Relaxed structures: amorphous Zr37La36Hf27 oxide

A learned potential made each cell by melting and quenching, and DFT then relaxed it at 0 K.

A cell of the glass, with its volume free (Hf10La12O64Zr13), relaxed in r2SCAN+rVV10:
99
Lattice="11.1096 0 0 0 11.1096 0 0 0 11.1096" pbc="T T T"
O 8.051 8.863 0.112
O 8.082 6.175 0.284
Zr 1.365 6.203 0.522
O 9.121 3.659 0.724
O 0.561 10.095 0.711
O 5.681 1.281 0.827
O 10.975 1.526 0.768
O 2.235 8.013 0.806
O 3.371 5.384 0.909
O 8.586 0.277 1.023
O 2.889 11.009 0.952
La 6.784 4.113 1.222
Zr 6.726 10.622 1.191
Zr 3.792 1.748 1.339
Hf 8.317 7.559 1.838
O 9.813 8.969 1.794
Zr 10.936 3.343 1.92
O 1.908 2.868 2.04
Hf 1.999 9.424 2.213
Zr 10.3 11.031 2.182
O 4.706 3.418 2.41
O 1.08 5.3 2.36
O 7.065 8.989 2.663
Zr 2.991 4.443 2.784
O 6.948 6.078 2.784
O 3.925 9.226 2.889
O 10.155 1.782 3.001
O 9.54 6.515 3.011
O 0.967 10.848 3.241
O 6.221 0.111 3.295
O 3.439 1.212 3.418
O 7.578 3.483 3.358
O 10.204 4.16 3.809
O 1.228 8.366 3.771
La 5.352 7.393 3.922
O 3.335 6.027 4.043
Zr 8.435 5.167 4.114
Hf 4.414 10.719 4.105
O 9.565 10.389 4.246
La 0.433 6.277 4.462
Hf 7.538 9.953 4.582
La 5.992 2.556 4.746
O 2.7 3.624 4.871
O 7.678 7.819 4.928
La 9.606 2.025 5.127
Zr 0.47 9.831 5.072
Hf 2.466 1.685 5.286
O 5.536 9.486 5.256
O 7.519 0.767 5.438
O 2.773 10.106 5.397
O 0.59 0.871 5.613
O 5.366 4.56 5.731
O 4.323 1.065 5.827
O 9.518 5.933 5.795
O 10.623 8.135 5.886
O 8.029 3.773 6.007
Zr 3.52 5.382 6.063
O 4.44 7.212 6.191
O 1.612 5.878 6.622
Hf 8.751 7.753 6.634
O 10.85 3.388 6.843
Zr 3.965 9.105 6.771
O 7.801 9.603 6.776
O 0.674 9.898 7.139
O 2.242 1.94 7.312
Hf 9.408 4.589 7.298
Hf 7.585 0.406 7.514
O 9.456 1.059 7.56
O 6.309 2.007 7.719
O 7.752 6.362 7.728
Zr 0.466 0.635 7.796
La 6.346 4.396 7.935
O 3.835 4.591 8.106
La 0.686 7.618 8.087
O 2.825 8.36 8.17
O 5.033 10.104 8.163
La 4.185 1.305 8.52
La 1.367 3.976 8.545
O 10.586 5.566 8.637
O 9.433 8.374 8.734
O 8.595 3.94 9.126
O 2.279 11.005 9.136
La 6.913 8.582 9.28
O 0.41 2.032 9.367
O 7.611 11.044 9.437
O 2.107 6.049 9.736
O 10.721 10.796 9.668
O 5.021 7.147 9.762
Zr 4.094 5.487 10.072
La 9.2 1.635 10.198
La 3.546 9.139 10.249
O 5.611 4.195 10.251
Hf 9.575 5.232 10.46
O 2.982 2.133 10.607
Zr 10.01 9.113 10.701
Hf 1.331 0.681 10.753
O 10.754 7.156 10.865
O 0.264 4.481 11.091
O 5.56 9.64 11.054

A cell of the glass, with its volume free (Hf9La14O65Zr13), relaxed in r2SCAN+rVV10:
101
Lattice="11.1776 0 0 0 11.1776 0 0 0 11.1776" pbc="T T T"
O 10.812 4.155 0.11
O 2.438 5.99 0.301
Zr 8.118 10.155 0.31
La 2.174 1.981 0.427
La 2.199 8.623 0.35
O 0.182 7.284 0.455
O 7.405 0.934 0.553
O 8.484 8.105 0.591
O 5.446 6.545 0.744
Zr 7.537 6.18 0.933
O 7.239 4.212 0.954
O 10.128 10.315 1.019
Hf 0.622 5.421 1.259
O 6.344 9.753 1.318
La 9.12 3.044 1.439
Zr 5.297 0.279 1.507
Hf 4.002 5.135 1.512
O 9.497 5.868 1.818
O 3.807 10.006 1.77
O 0.719 1.096 2.093
O 2.195 4.167 2.131
La 10.132 8.239 2.345
O 3.696 1.444 2.526
Hf 10.259 0.156 2.726
O 1.347 8.77 2.668
O 3.442 6.755 2.765
La 5.278 8.239 2.75
O 10.864 3.905 2.889
O 5.063 4.058 2.942
O 7.145 6.609 3.006
O 8.539 10.097 3.009
O 6.198 1.135 3.163
O 0.648 6.21 3.208
La 2.229 10.948 3.422
O 8.297 3.904 3.524
O 9.034 1.421 3.579
Zr 9.639 5.472 3.874
Hf 6.609 4.885 4.042
Hf 1.391 4.133 4.05
Hf 2.11 7.51 4.059
Hf 4.622 2.149 4.187
O 11.107 10.379 4.243
Zr 7.526 0.056 4.4
O 3.489 8.992 4.512
O 6.137 9.62 4.485
O 9.866 7.48 4.632
O 0.932 2.298 4.918
O 3.172 3.436 4.851
O 5.385 6.251 5.053
O 2.297 5.746 5.219
O 3.276 0.767 5.311
O 8.155 5.556 5.332
O 10.94 4.792 5.377
O 5.686 3.597 5.467
O 5.665 0.909 5.639
La 9.866 2.53 5.611
La 7.449 7.702 5.703
O 8.576 9.816 5.782
Zr 4.642 10.197 5.816
Zr 4.043 5.093 6.041
O 1.111 8.017 6.031
Zr 10.548 9.353 5.953
O 8.055 1.117 6.17
Zr 2.064 2.143 6.69
Zr 11.078 6.272 6.798
Zr 6.555 2.423 6.967
O 8.264 3.473 7.012
O 3.203 9.707 7.162
O 9.881 7.853 7.31
O 5.905 9.457 7.258
O 10.763 10.804 7.281
O 3.362 3.56 7.391
O 0.241 2.791 7.475
O 3.903 6.501 7.591
O 7.143 6.656 7.698
Zr 2.428 8.049 7.931
La 7.985 10.666 8.008
O 2.113 0.778 8.159
O 1.292 6.282 8.197
O 10.043 5.279 8.325
O 6.117 3.984 8.435
Hf 7.98 4.925 8.406
O 6.184 1.151 8.496
La 4.054 10.929 9.128
O 0.961 8.857 9.173
Zr 0.383 10.954 9.23
La 5.894 7.668 9.288
Hf 10.742 3.328 9.361
La 3.108 4.906 9.367
O 3.661 8.5 9.588
O 8.661 3.376 9.74
O 9.567 10.021 9.675
O 1.586 3.412 9.839
La 9.989 7.633 9.767
O 6.915 9.632 9.836
O 10.852 1.456 10.069
O 7.858 6.17 10.098
La 6.289 2.732 10.46
O 1.989 10.893 10.609
O 4.536 1.072 11.002
O 4.213 3.842 11.171

A cell of the glass, with its volume free (Hf10La12O64Zr13), relaxed in r2SCAN+rVV10:
99
Lattice="11.1236 0 0 0 11.1236 0 0 0 11.1236" pbc="T T T"
O 4.716 5.16 0.032
O 3.048 1.008 0.097
O 9.599 6.599 0.315
O 2.183 9.593 0.406
Zr 4.086 10.446 0.427
O 8.25 1.842 0.468
Zr 6.499 5.996 0.508
O 1.927 6.804 0.568
Zr 1.637 2.403 0.778
O 0.652 4.272 0.757
O 6.254 9.719 0.83
O 4.858 7.45 1.032
O 9.075 10.649 1.375
Zr 7.237 0.283 1.515
O 10.814 8.582 1.559
O 3.49 3.045 1.749
Hf 7.784 3.318 1.744
O 7.409 7.377 1.853
Hf 1.624 8.416 1.884
O 6.159 2.028 2.203
O 9.161 4.716 2.184
La 3.624 5.457 2.184
O 6.389 4.785 2.284
Hf 9.403 7.121 2.389
Hf 5.817 8.552 2.434
O 0.616 2.229 2.516
O 4.004 9.806 2.522
Zr 11.02 4.175 2.788
O 8.675 1.951 3.143
O 11.109 6.277 3.108
O 2.541 7.241 3.262
O 6.753 10.322 3.28
Zr 4.602 2.361 3.429
La 10.186 10.738 3.434
O 1.275 9.767 3.531
O 1.769 4.537 3.689
O 5.321 7.046 3.791
O 9.364 8.629 3.823
O 2.974 1.187 3.958
O 4.658 4.14 4.128
Zr 6.577 5.318 4.287
O 8.343 6.32 4.277
Hf 2.966 10.39 4.341
Zr 1.436 6.318 4.745
O 10.435 3.752 4.788
O 5.466 1.268 5.103
Zr 8.852 2.451 5.118
La 1.476 2.576 5.295
O 7.374 3.762 5.314
O 4.607 9.592 5.294
Hf 6.552 10.537 5.29
O 10.749 1.035 5.456
O 8.233 0.465 5.58
Hf 8.848 7.791 5.638
O 6.968 8.575 5.649
O 10.891 6.968 5.814
Hf 4.782 7.572 5.763
O 2.762 7.506 5.891
O 5.792 5.88 6.069
O 1.623 4.936 6.294
O 2.438 10.595 6.335
O 9.635 9.467 6.555
O 3.403 2.74 6.863
Hf 9.698 0.303 7.144
Hf 5.102 1.727 7.11
La 10.455 4.818 7.084
O 9.233 2.553 7.211
La 0.745 8.647 7.308
O 5.985 10.897 7.251
O 8.642 6.611 7.438
O 4.979 8.118 7.679
Zr 3.948 9.877 7.675
O 0.809 2.968 7.777
La 6.537 5.088 8.012
Zr 2.574 4.322 8.095
O 0.108 10.769 8.287
O 6.097 2.814 8.389
O 4.281 5.301 8.417
O 4.059 0.693 8.481
O 2.486 8.973 8.632
La 1.803 1.152 8.816
O 8.746 0.492 8.933
O 1.595 5.852 9.027
O 9.955 5.019 9.374
O 10.919 7.775 9.43
Zr 8.95 7.105 9.485
La 6.803 10.296 9.451
La 9.33 2.624 9.766
O 6.905 6.69 9.769
La 3.703 7.208 9.835
O 4.59 9.538 9.85
O 2.607 3.228 9.884
O 8.59 8.993 9.902
Zr 0.376 5.969 10.643
O 0.255 1.44 10.689
La 4.872 2.811 10.669
La 10.505 10.043 10.67
O 5.793 0.706 11.021
O 7.318 4.171 11.004

A cell of the glass, with its volume free (Hf9La12O62Zr13), relaxed in r2SCAN+rVV10:
96
Lattice="11.0312 0 0 0 11.0312 0 0 0 11.0312" pbc="T T T"
O 1.02 0.258 0.342
Zr 10.92 7.592 0.282
O 6.673 7.487 0.385
O 6.015 10.435 0.478
O 9.775 9.152 0.841
O 9.762 1.301 0.946
O 3.266 4.835 0.929
O 1.55 7.762 1.237
O 4.104 1.839 1.35
La 5.483 5.632 1.324
O 0.468 3.64 1.544
O 9.839 6.415 1.591
Hf 2.523 3.062 1.667
La 7.815 2.188 2.214
La 8.01 8.167 2.285
O 6.143 3.75 2.394
La 10.967 10.783 2.392
La 4.149 10.807 2.492
O 1.673 1.421 2.709
O 4.003 7.149 2.747
O 8.354 10.793 2.676
Zr 10.547 4.963 2.804
Hf 2.086 7.531 3.093
O 2.215 9.587 3.199
O 6.67 6.544 3.281
O 9.14 3.668 3.395
O 1.245 5.751 3.546
O 5.841 9.265 3.501
O 6.048 1.108 3.61
O 2.905 3.423 3.701
O 0.322 8.334 4.221
Hf 5.228 7.346 4.315
Zr 7.208 10.638 4.342
La 5.136 3.319 4.351
O 8.417 8.842 4.543
O 9.708 6.032 4.609
Zr 1.753 2.004 4.707
O 0.417 0.297 4.757
O 3.249 0.195 4.915
O 0.297 3.291 5.188
Zr 1.624 9.719 5.237
O 4.672 5.648 5.338
O 2.867 7.778 5.275
Hf 9.82 7.816 5.464
O 8.339 0.898 5.622
La 9.041 4.074 5.74
O 6.895 3.529 5.944
La 1.759 5.339 5.904
O 5.512 8.253 6.136
O 6.044 10.728 6.216
O 4.909 1.969 6.552
O 2.985 3.655 6.618
O 10.959 9.376 6.553
O 1.912 1.315 6.741
Zr 3.944 0.28 6.834
La 10.402 0.856 6.977
Zr 6.915 1.589 7.021
O 2.613 9.606 7.12
O 10.771 6.693 7.179
Hf 3.812 7.946 7.181
O 8.473 8.258 7.18
La 5.125 4.686 7.469
Hf 6.693 9.254 7.57
O 8.743 2.428 7.834
O 0.713 4.073 7.946
O 2.998 6.335 7.974
Hf 2.211 2.706 8.323
O 8.453 5.198 8.288
O 5.922 6.905 8.288
Zr 10.249 8.675 8.317
O 4.762 9.337 8.445
O 6.787 0.195 8.56
O 6.224 2.899 8.612
O 9.581 10.466 8.706
O 3.36 0.913 8.792
Zr 10.5 5.356 8.798
O 0.623 1.376 9.017
O 3.675 3.99 9.209
Hf 7.942 3.46 9.496
Hf 7.46 6.727 9.514
O 7.197 8.85 9.507
O 0.79 8.881 9.634
O 9.536 7.179 9.683
Zr 1.921 10.605 9.849
O 9.906 3.75 10.1
Zr 2.846 5.635 10.125
O 0.838 5.985 10.18
La 5.087 1.549 10.317
O 6.942 4.999 10.432
Zr 5.212 8.844 10.464
O 2.045 2.768 10.637
O 4.1 7.093 10.575
La 8.254 10.786 10.636
O 7.403 2.06 10.871
Zr 0.088 2.273 10.88
O 3.523 10.035 10.896

A cell of the glass, with its volume free (Hf10La14O67Zr13), relaxed in r2SCAN+rVV10:
104
Lattice="11.3386 0 0 0 11.3386 0 0 0 11.3386" pbc="T T T"
La 3.713 1.038 0.029
Zr 7.257 5.857 0.428
O 9.848 11.219 0.427
Hf 11.206 5.937 0.492
O 0.498 9.342 0.454
O 4.878 3.044 0.571
O 2.332 3.082 0.563
O 7.663 9.777 0.642
Hf 3.527 4.655 0.948
O 7.351 1.042 0.973
O 9.622 6.979 1.046
O 1.892 6.31 1.093
O 1.583 0.253 1.296
O 2.955 8.962 1.48
O 6.734 7.315 1.784
La 5.467 9.398 1.979
La 0.716 2.424 2.123
Hf 8.816 0.189 2.207
O 9.628 2.081 2.24
O 11.195 4.803 2.182
O 4.377 0.282 2.285
O 7.576 4.756 2.278
Zr 1.28 9.807 2.36
La 6.278 2.621 2.471
O 4.926 4.926 2.72
O 2.487 4.459 2.834
O 0.517 7.903 2.841
O 10.583 10.485 3.018
La 9.427 8.176 3.073
Hf 1.239 6.056 3.259
O 7.789 9.918 3.305
Zr 6.276 6.308 3.501
O 7.574 1.072 3.84
O 4.339 2.424 3.808
La 9.38 4.152 3.827
O 5.088 7.911 3.763
Zr 3.532 0.542 4.088
O 2.309 10.111 4.089
O 1.572 1.375 4.155
O 8.14 6.673 4.435
Zr 3.863 4.254 4.503
O 11.17 5.578 4.636
O 5.007 10.625 4.825
O 2.345 6.52 4.897
Zr 7.021 10.825 4.998
O 10.553 2.528 5.197
O 5.266 5.634 5.277
O 10.19 8.516 5.341
O 7.683 3.713 5.43
O 2.114 4.008 5.446
La 11.168 10.605 5.351
La 3.67 8.416 5.525
Zr 1.07 2.32 5.955
O 4.76 3.235 6.21
O 7.317 9.026 6.182
O 8.995 11.092 6.179
Zr 8.719 7.481 6.324
Hf 0.95 5.498 6.361
O 3.014 1.125 6.503
Hf 6.31 4.545 6.682
La 8.702 2.034 6.836
O 1.67 9.618 6.76
O 6.613 0.427 6.909
O 0.48 0.806 7.162
O 7.744 5.927 7.2
O 10.563 6.392 7.173
O 0.647 3.834 7.44
Zr 4.899 1.653 7.568
O 2.097 6.466 7.729
O 4.432 7.97 7.764
Hf 7.978 10.222 7.809
O 6.623 2.993 8.027
Hf 2.095 11.173 7.998
O 9.17 8.615 8.133
La 0.354 8.293 8.168
O 4.144 11.09 8.315
O 5.299 5.126 8.459
O 9.513 2.948 8.684
La 9.255 5.214 8.863
Zr 3.77 6.265 8.898
O 3.921 2.666 9.037
O 6.588 9.628 9.156
O 8.404 0.149 9.344
Zr 4.557 9.326 9.25
O 11.138 10.264 9.267
O 2.38 9.463 9.534
La 1.361 3.247 9.644
O 1.88 0.838 9.756
O 5.922 1.467 10.032
Zr 5.663 3.59 9.957
O 2.876 5.073 10.28
O 8.157 6.787 10.263
O 0.382 7.232 10.298
O 3.997 7.653 10.402
O 7.585 4.071 10.644
O 10.726 4.512 10.637
La 9.363 8.836 10.712
Hf 6.859 11.147 10.66
La 9.134 2.251 10.847
Hf 0.367 11.265 10.911
O 0.009 1.937 11.12
O 4.994 10.346 11.093
O 5.354 5.399 11.237
Zr 2.136 8.124 11.209

A cell of the glass, with its volume free (Hf9La12O62Zr13), relaxed in r2SCAN+rVV10:
96
Lattice="10.9848 0 0 0 10.9848 0 0 0 10.9848" pbc="T T T"
La 9.513 8.492 0.299
O 0.552 9.637 0.316
O 8.171 6.246 0.381
O 2.771 0.064 0.533
O 6.192 4.016 0.635
La 2.433 2.65 0.659
Zr 1.904 6.288 0.928
Zr 9.735 1.451 1.009
Zr 6.147 1.841 1.13
O 3.624 5.052 1.192
O 10.939 6.69 1.283
O 9.27 3.519 1.37
Zr 6.698 7.2 1.506
O 6.15 10.944 1.645
O 9.369 10.583 1.695
O 0.673 1.567 1.785
O 2.452 8.238 1.771
Zr 1.744 10.108 1.978
O 4.366 2.069 2.109
O 5.132 8.546 2.095
O 7.76 8.44 2.794
O 6.958 2.751 2.891
La 4.858 4.23 3.088
O 1.769 5.998 3.155
O 5.932 6.242 3.156
O 8.77 5.723 3.269
Hf 10.723 6.359 3.311
Hf 6.273 9.799 3.284
Hf 8.754 3.706 3.415
O 9.416 1.676 3.473
O 3.126 10.417 3.521
O 10.382 8.294 3.599
O 10.805 3.965 3.737
Hf 9.582 10.124 3.695
O 0.567 10.8 3.689
O 2.387 2.692 3.769
La 3.682 7.568 3.81
Zr 0.407 1.971 3.869
O 7.779 10.665 4.229
Zr 3.788 1.265 4.294
O 5.443 0.132 4.664
O 5.647 8.561 4.9
O 3.833 5.44 5.024
O 4.921 2.826 5.102
La 7.64 6.93 5.061
O 8.12 3.778 5.393
La 1.597 4.524 5.417
O 10.846 6.124 5.387
La 7.188 1.562 5.452
O 9.833 10.565 5.748
O 0.731 1.929 5.864
La 1.318 10.239 5.972
O 3.477 0.389 6.244
O 3.267 8.63 6.28
Hf 4.99 9.802 6.381
Zr 4.783 4.595 6.61
O 6.4 5.735 6.613
O 0.065 8.43 6.719
O 7.885 8.584 6.773
O 3.002 3.722 7.249
O 8.788 5.94 7.235
O 6.056 0.282 7.427
Zr 10.7 6.578 7.382
Zr 7.817 4.195 7.544
O 1.862 6.519 7.494
Hf 9.505 9.545 7.472
O 8.371 2.008 7.599
O 5.958 3.146 7.557
O 0.459 4.522 7.799
La 10.765 2.242 8.137
O 5.178 8.652 8.135
O 0.258 10.727 8.103
La 4.04 1.741 8.214
Hf 3.297 7.77 8.22
O 4.27 5.833 8.339
La 7.172 7.411 8.779
Zr 2.188 4.909 8.882
O 9.704 7.885 8.899
Zr 7.305 0.945 8.986
O 8.431 10.386 9.035
O 2.773 9.535 9.093
O 9.134 3.92 9.165
O 2.003 1.63 9.328
O 6.806 5.029 9.299
O 3.704 3.646 9.804
Hf 1.323 10.759 9.834
O 2.59 6.769 10.012
O 5.49 1.008 10.149
O 10.622 1.155 10.289
Zr 4.957 5.131 10.371
O 1.313 4.579 10.725
O 7.884 1.934 10.833
Hf 8.166 4.314 10.837
O 5.326 7.018 10.849
O 7.145 8.738 10.962
La 4.858 9.592 10.963
